Relaxed point defects in AsAcBa2Zr3O8 (P4/nmm)

Each is one defect in a periodic cell, named by the atoms that it adds and removes. Nearby atoms may have rearranged, and its site needn't be the most stable one. Unless it was free, the lattice is the bulk crystal's, which may come from another functional.

One interstitial H atom (Ac8As8Ba16HO64Zr24, charge +1), relaxed in r2SCAN:
121
Lattice="11.9279 0 0 0 11.9279 0 0 0 14.0362" pbc="T T T"
As 10.413 1.482 0.005
Ac 1.5 7.429 0.95
Ac 7.457 7.467 0.947
Ac 1.407 1.431 1.029
Ac 7.472 1.513 0.993
O 6.012 0.069 2.82
O 2.919 2.899 2.84
Zr 1.495 4.46 2.834
Zr 7.446 4.481 2.83
O 0.066 6.013 2.839
O 2.909 6.027 2.849
O 6.027 6.028 2.85
Zr 4.474 7.448 2.823
Zr 10.438 7.445 2.826
O 8.877 8.88 2.842
Zr 1.491 10.406 2.84
Zr 7.446 10.43 2.827
O 0.056 0.056 2.855
O 2.903 0.062 2.864
O 8.856 0.077 2.858
Zr 4.463 1.483 2.891
Zr 10.416 1.485 2.851
O 0.069 2.894 2.859
O 6.027 2.905 2.853
O 8.866 2.906 2.852
O 8.869 6.035 2.855
O 0.074 8.858 2.855
O 2.912 8.868 2.857
O 6.033 8.87 2.856
O 4.474 1.486 4.919
O 10.429 1.487 4.915
O 1.497 4.462 4.904
Ba 4.476 4.484 4.872
O 7.455 4.471 4.905
Ba 10.435 4.475 4.867
O 4.472 7.451 4.902
Ba 7.458 7.453 4.949
O 10.438 7.451 4.905
O 1.484 10.427 4.91
Ba 4.469 10.413 4.874
O 7.445 10.443 4.903
Ba 10.435 10.423 4.867
Ba 1.473 1.478 4.973
Ba 7.458 1.49 4.967
Ba 1.487 7.443 4.951
Zr 4.473 1.487 7.014
Zr 10.435 1.486 7.023
O 0.001 2.976 7.015
O 2.983 2.977 7.015
O 5.963 2.98 7.014
O 8.944 2.977 7.016
Zr 1.492 4.468 7.014
Zr 7.458 4.472 7.011
O 0.002 5.959 7.014
O 2.984 5.959 7.012
O 5.962 5.96 7.013
O 8.947 5.961 7.012
Zr 4.474 7.453 7.005
Zr 10.438 7.451 7.015
O 0 8.941 7.018
O 2.983 8.944 7.012
O 5.963 8.945 7.011
O 8.945 8.944 7.015
Zr 1.488 10.43 7.017
Zr 7.453 10.434 7.014
O 0 11.926 7.015
O 2.981 11.926 7.013
O 5.962 11.927 7.016
O 8.944 11.925 7.018
O 4.475 1.486 9.107
O 10.438 1.489 9.125
O 1.498 4.465 9.123
Ba 4.482 4.486 9.054
O 7.46 4.476 9.117
Ba 10.444 4.472 9.075
O 4.473 7.458 9.113
O 10.438 7.451 9.124
O 1.491 10.436 9.123
Ba 4.47 10.429 9.06
O 7.447 10.443 9.125
Ba 10.435 10.431 9.08
Ba 1.474 1.484 9.156
Ba 7.475 1.491 9.153
Ba 1.485 7.454 9.161
Ba 7.464 7.454 9.16
Zr 4.477 1.498 11.134
Zr 10.44 1.486 11.205
O 3.06 3.04 11.183
O 9.021 3.048 11.17
O 5.898 3.057 11.163
O 11.861 3.051 11.176
Zr 1.499 4.464 11.194
Zr 7.482 4.469 11.187
O 3.066 5.891 11.168
O 5.904 5.904 11.172
O 9.031 5.885 11.172
O 11.874 5.894 11.189
Zr 4.475 7.472 11.176
Zr 10.443 7.452 11.203
O 3.053 9.021 11.175
O 5.884 9.031 11.169
O 9.008 9.011 11.187
O 11.855 9.019 11.172
Zr 1.478 10.442 11.197
Zr 7.457 10.442 11.201
O 3.056 11.86 11.173
O 5.892 11.877 11.204
O 9.019 11.855 11.171
O 11.86 11.861 11.177
Ac 4.527 4.555 12.999
Ac 4.446 10.416 13.032
Ac 10.458 4.46 13.078
Ac 10.421 10.433 13.08
As 4.451 1.511 14.031
H 3.338 2.618 14.028
As 1.546 4.411 14.033
As 7.474 4.48 14.029
As 10.443 7.444 14.033
As 4.477 7.476 14.022
As 1.479 10.417 14.035
As 7.418 10.471 14.031

One interstitial H atom (Ac8As8Ba16HO64Zr24, charge -1), loosely relaxed in r2SCAN:
121
Lattice="11.9279 0 0 0 11.9279 0 0 0 14.0362" pbc="T T T"
As 4.511 1.475 0.042
As 10.403 1.475 0.045
As 7.454 4.478 0.005
As 7.455 10.44 0.009
As 1.49 4.473 0.054
Ac 7.451 1.502 1.043
Ac 7.458 7.457 1.02
Ac 1.487 7.465 1.051
H 1.51 0.512 1.513
Zr 1.499 10.759 2.642
Zr 4.383 1.51 2.813
Zr 10.526 1.506 2.815
Zr 1.488 4.392 2.81
Zr 7.454 4.475 2.847
Zr 4.431 7.505 2.836
Zr 10.479 7.505 2.835
O 0.058 8.915 2.805
O 2.925 8.921 2.801
O 6.045 0.095 2.872
O 8.869 0.094 2.881
O 6.031 2.922 2.864
O 8.875 2.922 2.861
O 0.072 6.046 2.878
O 8.874 6.047 2.887
O 2.905 6.051 2.884
O 6.035 6.05 2.88
O 6.039 8.889 2.88
O 8.871 8.888 2.878
Zr 7.455 10.474 2.855
O 2.995 3.008 3.09
O 11.91 3.012 3.095
O 3.095 11.898 3.233
O 11.826 11.904 3.219
Ba 4.467 4.5 4.831
Ba 10.439 4.499 4.831
Ba 1.49 1.515 4.938
Ba 7.455 1.508 4.927
O 7.451 4.462 4.94
Ba 1.491 7.531 4.888
O 4.46 7.484 4.933
Ba 7.455 7.466 4.939
O 10.452 7.483 4.933
O 1.485 10.393 4.937
Ba 4.459 10.426 4.859
O 7.453 10.44 4.943
Ba 10.458 10.429 4.851
O 4.579 1.568 4.958
O 10.338 1.56 4.96
O 1.489 4.543 4.952
Zr 1.491 10.455 6.946
O 2.987 0.019 7.026
O 11.918 0.014 7.025
Zr 4.477 1.507 6.987
Zr 10.432 1.507 6.989
O 2.986 2.998 7.046
Zr 1.49 4.49 6.99
Zr 7.454 4.481 7.028
O 5.961 5.969 7.041
O 8.943 5.975 7.045
Zr 4.47 7.462 7.023
Zr 10.439 7.463 7.022
Zr 7.456 10.447 7.026
O 5.969 0.009 7.082
O 8.934 0.016 7.09
O 0.002 2.992 7.058
O 5.981 2.985 7.126
O 8.936 2.993 7.11
O 0 5.977 7.083
O 2.976 5.983 7.088
O 0.005 8.944 7.093
O 5.972 8.944 7.082
O 8.944 8.95 7.072
O 2.983 8.95 7.083
Ba 1.49 1.488 9.106
Ba 7.456 1.498 9.106
Ba 4.476 4.485 9.068
Ba 10.431 4.485 9.067
O 4.481 7.435 9.144
O 10.424 7.433 9.144
Ba 1.49 7.467 9.093
Ba 7.455 7.46 9.145
Ba 4.47 10.438 9.057
Ba 10.44 10.439 9.058
O 1.493 10.511 9.146
O 4.42 1.487 9.164
O 10.484 1.489 9.166
O 1.493 4.435 9.169
O 7.458 4.502 9.153
O 7.456 10.447 9.151
O 3.085 9.037 11.128
O 11.82 9.042 11.127
Zr 4.53 1.489 11.199
Zr 10.379 1.49 11.199
O 5.863 3.076 11.178
O 9.04 3.07 11.181
Zr 1.49 4.521 11.208
Zr 7.455 4.501 11.216
O 3.082 5.852 11.201
O 5.907 5.903 11.189
O 9.009 5.897 11.193
O 11.836 5.86 11.193
Zr 4.494 7.448 11.21
Zr 10.415 7.448 11.21
O 5.907 9.002 11.187
O 8.998 8.997 11.183
Zr 1.491 10.363 11.184
Zr 7.455 10.413 11.208
O 5.865 11.831 11.181
O 9.053 11.823 11.189
O 0.023 0.024 11.368
O 2.96 0.022 11.368
O 0.019 2.955 11.37
O 2.961 2.954 11.364
Ac 4.477 4.467 13.13
Ac 10.43 4.476 13.133
Ac 4.484 10.42 13.106
Ac 10.424 10.412 13.106
Ac 1.501 1.4 13.302
As 4.481 7.446 14.034
As 10.427 7.446 14.033
As 1.489 10.266 13.957

One interstitial H atom (Ac8As8Ba16HO64Zr24, atomic moments summing to 0.5 μB), loosely relaxed in r2SCAN:
121
Lattice="11.9279 0 0 0 11.9279 0 0 0 14.0362" pbc="T T T"
As 4.478 1.482 0.048
As 10.432 1.492 0.05
As 1.487 4.491 0.048
As 7.454 4.486 0.011
As 4.473 7.47 0.011
As 10.438 7.466 0.008
As 1.493 10.361 0.011
As 7.451 10.45 0.009
Ac 7.457 1.498 1.039
Ac 7.459 7.47 1.019
Ac 1.488 7.456 1.074
H 1.515 11.804 1.091
Zr 4.385 1.5 2.817
Zr 10.524 1.501 2.818
Zr 1.49 4.386 2.811
Zr 1.492 10.585 2.803
O 6.039 0.09 2.869
O 8.872 0.092 2.878
O 6.036 2.919 2.866
O 8.877 2.922 2.863
Zr 7.455 4.467 2.851
O 0.074 6.043 2.871
O 2.904 6.045 2.876
O 6.036 6.048 2.881
O 8.875 6.048 2.884
Zr 4.451 7.477 2.854
Zr 10.46 7.478 2.852
O 0.071 8.891 2.874
O 2.915 8.893 2.87
O 6.036 8.888 2.89
O 8.875 8.888 2.886
Zr 7.456 10.472 2.852
O 2.991 3 3.086
O 11.915 3.005 3.095
O 11.876 11.918 3.144
O 3.041 11.915 3.155
Ba 4.47 4.486 4.839
Ba 10.439 4.488 4.839
Ba 1.491 1.511 4.93
Ba 7.455 1.508 4.927
O 7.454 4.478 4.941
O 1.492 4.552 4.95
Ba 1.491 7.478 4.926
O 4.471 7.461 4.942
O 10.439 7.463 4.941
O 1.488 10.386 4.944
Ba 4.474 10.443 4.854
Ba 10.438 10.446 4.853
O 7.456 10.451 4.941
O 4.56 1.531 4.955
O 10.352 1.525 4.956
Ba 7.455 7.465 4.951
O 2.982 0.015 7.043
O 11.926 0.013 7.038
Zr 4.478 1.508 6.988
Zr 10.432 1.508 6.989
O 2.981 2.996 7.043
Zr 1.49 4.491 6.989
Zr 7.455 4.485 7.029
Zr 4.473 7.466 7.028
Zr 10.437 7.467 7.028
Zr 7.455 10.45 7.024
Zr 1.491 10.451 6.976
O 5.969 0.012 7.083
O 8.938 0.015 7.092
O 0.002 2.994 7.05
O 5.974 2.992 7.1
O 8.938 2.994 7.091
O 0.002 5.983 7.084
O 2.978 5.984 7.092
O 5.964 5.976 7.065
O 8.944 5.978 7.07
O 0.003 8.951 7.085
O 2.981 8.954 7.076
O 5.968 8.953 7.072
O 8.945 8.956 7.064
Ba 1.491 1.514 9.089
Ba 7.454 1.51 9.094
Ba 4.48 4.494 9.067
Ba 10.428 4.496 9.064
Ba 1.49 7.475 9.091
Ba 7.456 7.465 9.143
Ba 4.479 10.443 9.056
Ba 10.432 10.444 9.058
O 4.433 1.505 9.162
O 10.477 1.507 9.163
O 1.49 4.444 9.163
O 7.456 4.485 9.157
O 4.469 7.468 9.153
O 10.438 7.465 9.153
O 7.454 10.446 9.15
O 1.492 10.484 9.154
Zr 4.543 1.508 11.194
Zr 10.366 1.509 11.193
O 5.857 3.096 11.2
O 9.046 3.091 11.197
Zr 7.454 4.519 11.22
Zr 1.49 4.558 11.198
O 3.079 5.873 11.192
O 5.905 5.921 11.192
O 9.007 5.917 11.197
O 11.833 5.878 11.187
Zr 4.495 7.465 11.217
Zr 10.415 7.466 11.218
O 5.904 9.02 11.196
O 9.003 9.017 11.191
O 3.081 9.067 11.188
O 11.824 9.07 11.187
Zr 1.491 10.395 11.177
Zr 7.455 10.422 11.204
O 5.864 11.845 11.185
O 9.05 11.841 11.189
O 0.032 0.048 11.357
O 2.95 0.049 11.362
O 0.032 2.963 11.37
O 2.948 2.962 11.365
Ac 1.491 1.505 13.137
Ac 4.471 4.49 13.143
Ac 10.435 4.493 13.148
Ac 4.511 10.435 13.109
Ac 10.4 10.436 13.106
